Relaxed point defects in Bi2O3 (P21/c)

Each is one defect in a periodic cell, named by the atoms that it adds and removes. Nearby atoms may have rearranged, and its site needn't be the most stable one. Unless it was free, the lattice is the bulk crystal's, which may come from another functional.

One interstitial Na atom (Bi24NaO36, atomic moments summing to 0.7 μB), loosely relaxed in r2SCAN:
61
Lattice="5.8686 -8.2238 0.0057 2.9336 8.2238 -6.9177 2.935 8.2238 6.9234" pbc="T T T"
Bi 4.962 7.907 -5.398
Bi 5.437 3.737 -4.925
O 6.341 5.773 -4.925
Bi 7.874 1.509 -4.381
O 3.45 4.405 -4.291
O 8.671 -0.312 -3.505
O 5.964 0.501 -3.356
O 5.901 8.482 -3.403
Bi 6.852 -1.543 -2.572
O 5.567 3.829 -2.616
Bi 6.788 6.736 -2.583
O 5.512 11.853 -2.65
Bi 9.451 4.325 -2.16
O 2.45 2.44 -2.029
O 8.387 2.42 -2.036
Bi 3.482 4.496 -1.959
Bi 3.852 0.33 -1.473
Bi 3.825 8.525 -1.518
O 4.857 6.551 -1.436
O 10.657 6.63 -1.417
O 4.765 -1.691 -1.282
Bi 6.395 -5.643 -0.924
O 1.902 -0.39 -0.875
Bi 6.409 2.678 -0.946
O 7.739 7.856 -0.892
Bi 6.389 10.799 -0.873
O 7.791 -0.437 -0.827
O 7.272 -3.861 -0.105
Na 8.749 6.059 -0.084
O 7.282 4.404 -0.033
O 4.55 12.087 0.032
O 7.291 12.56 -0.049
O 4.484 -4.34 0.081
O 4.522 3.87 0.137
Bi 5.343 -2.555 0.88
O 3.958 0.411 0.895
O 3.949 8.667 0.892
O 9.735 8.709 0.882
Bi 5.339 5.649 0.951
Bi 5.516 13.731 0.985
O 1.08 1.662 1.36
Bi 7.908 -0.315 1.528
O 6.871 1.684 1.462
O 6.865 9.967 1.505
Bi 2.444 3.753 1.785
Bi 7.825 8.072 1.795
Bi 8.22 3.732 2.03
O 9.361 5.677 2.028
O 3.355 5.791 1.983
O 6.36 -3.809 2.54
Bi 4.934 1.559 2.539
O 6.317 4.535 2.627
Bi 4.885 9.784 2.614
O 5.769 -0.198 3.408
O 5.862 8.042 3.396
O 3.044 8.528 3.541
O 8.328 3.749 4.352
Bi 3.784 6.741 4.436
O 5.431 2.454 4.949
Bi 6.407 4.495 5.053
Bi 6.699 0.464 5.403

One interstitial Na atom (Bi48NaO72, charge +1), relaxed in r2SCAN:
121
Lattice="0.0014 0 13.8411 8.8022 -8.2238 -6.912 8.8022 8.2238 -6.912" pbc="T T T"
O 14.744 0.27 -10.278
Bi 15.602 -1.484 -9.396
Bi 12.315 4.455 -8.82
Bi 12.245 -3.762 -8.678
Bi 12.627 0.35 -8.427
O 13.644 -1.633 -8.311
O 10.72 -0.432 -7.793
O 16.595 -0.371 -7.748
O 10.195 -3.898 -6.977
O 10.174 4.369 -6.971
O 13.284 3.842 -6.836
Bi 8.276 -2.636 -5.996
Bi 14.145 -2.568 -5.954
O 12.742 0.405 -6.041
Bi 8.265 5.6 -5.98
O 9.831 -6.579 -5.451
O 9.817 1.646 -5.455
Bi 10.832 -0.345 -5.374
O 15.7 1.658 -5.447
Bi 16.734 -0.323 -5.345
Bi 11.165 -4.458 -4.984
Bi 11.158 3.759 -4.985
O 6.336 -2.489 -4.891
O 12.179 -2.458 -4.905
O 6.314 5.811 -4.835
Bi 7.873 -6.712 -4.38
Bi 13.738 1.506 -4.376
O 9.242 -3.711 -4.335
Bi 7.885 1.474 -4.334
O 9.243 4.503 -4.317
O 8.745 -0.279 -3.498
O 14.587 -0.267 -3.518
O 8.719 7.97 -3.51
O 5.951 0.216 -3.389
O 11.805 0.253 -3.382
O 5.422 -4.513 -2.579
O 11.246 -4.398 -2.598
O 11.279 3.711 -2.573
Bi 6.79 -1.532 -2.501
Bi 12.655 -1.507 -2.517
O 5.374 3.766 -2.501
O 8.368 -5.738 -2.005
O 14.211 2.427 -2.001
O 8.343 2.461 -1.984
Bi 9.299 -3.723 -1.926
Bi 9.367 4.452 -1.904
Bi 3.844 0.337 -1.53
Bi 15.556 0.336 -1.522
Bi 9.716 0.352 -1.529
O 4.849 -1.66 -1.419
O 10.706 -1.638 -1.415
Bi 6.405 -5.629 -0.922
O 1.931 -0.403 -0.86
O 7.796 -0.399 -0.868
Bi 6.406 2.599 -0.875
Bi 12.26 2.595 -0.915
O 13.652 -0.419 -0.848
O 7.257 -3.863 -0.061
O 10.318 -4.318 0.044
O 13.08 -3.862 -0.004
O 7.255 4.373 -0.045
O 4.486 3.861 0.141
O 10.345 3.853 0.085
Bi 11.192 -2.553 0.908
O 3.944 0.42 0.873
O 9.829 0.396 0.878
O 15.68 0.417 0.887
Bi 11.21 5.614 0.947
Bi 5.332 -2.621 0.95
O 6.889 1.649 1.438
Bi 7.908 -0.365 1.499
O 12.747 1.661 1.469
Bi 2.044 -0.348 1.55
Bi 13.777 -0.328 1.569
Bi 8.238 -4.476 1.926
Bi 8.258 3.777 1.918
O 3.374 -2.474 2.021
O 9.235 -2.454 1.999
O 9.259 5.762 2.023
Bi 4.935 1.502 2.539
Bi 10.805 1.521 2.534
O 6.324 -3.745 2.596
O 6.344 4.529 2.599
O 12.194 4.507 2.607
O 12.111 -3.591 2.693
O 5.81 -0.309 3.327
O 11.647 -0.247 3.398
O 8.925 -7.95 3.54
O 3.039 0.239 3.538
O 8.866 0.199 3.533
O 8.348 -4.577 4.33
Bi 9.83 -1.548 4.321
O 8.347 3.716 4.33
Bi 3.848 -1.549 4.41
Bi 9.755 6.723 4.404
O 5.362 2.54 4.903
O 11.285 2.468 4.913
Bi 6.442 4.523 4.928
O 11.307 -5.765 4.951
Bi 6.439 -3.823 4.997
Bi 6.879 0.146 5.198
O 7.838 -1.756 5.379
Bi 0.901 0.341 5.378
O 1.906 -1.653 5.487
O 7.796 6.574 5.473
Bi 3.329 2.709 5.947
Bi 9.333 -5.674 5.998
O 4.96 -0.499 6.029
Bi 9.344 2.608 5.987
O 4.321 -3.874 6.862
O 7.426 -4.401 6.991
Na 5.97 2.182 7.021
O 7.406 3.855 6.979
O 1.042 0.419 7.789
O 6.933 0.357 7.818
O 4.049 1.6 8.333
Bi 5.017 -0.441 8.463
Bi 5.297 -4.478 8.851
Bi 5.217 3.914 9.083
Bi 2.08 1.483 9.426
O 2.891 -0.279 10.314
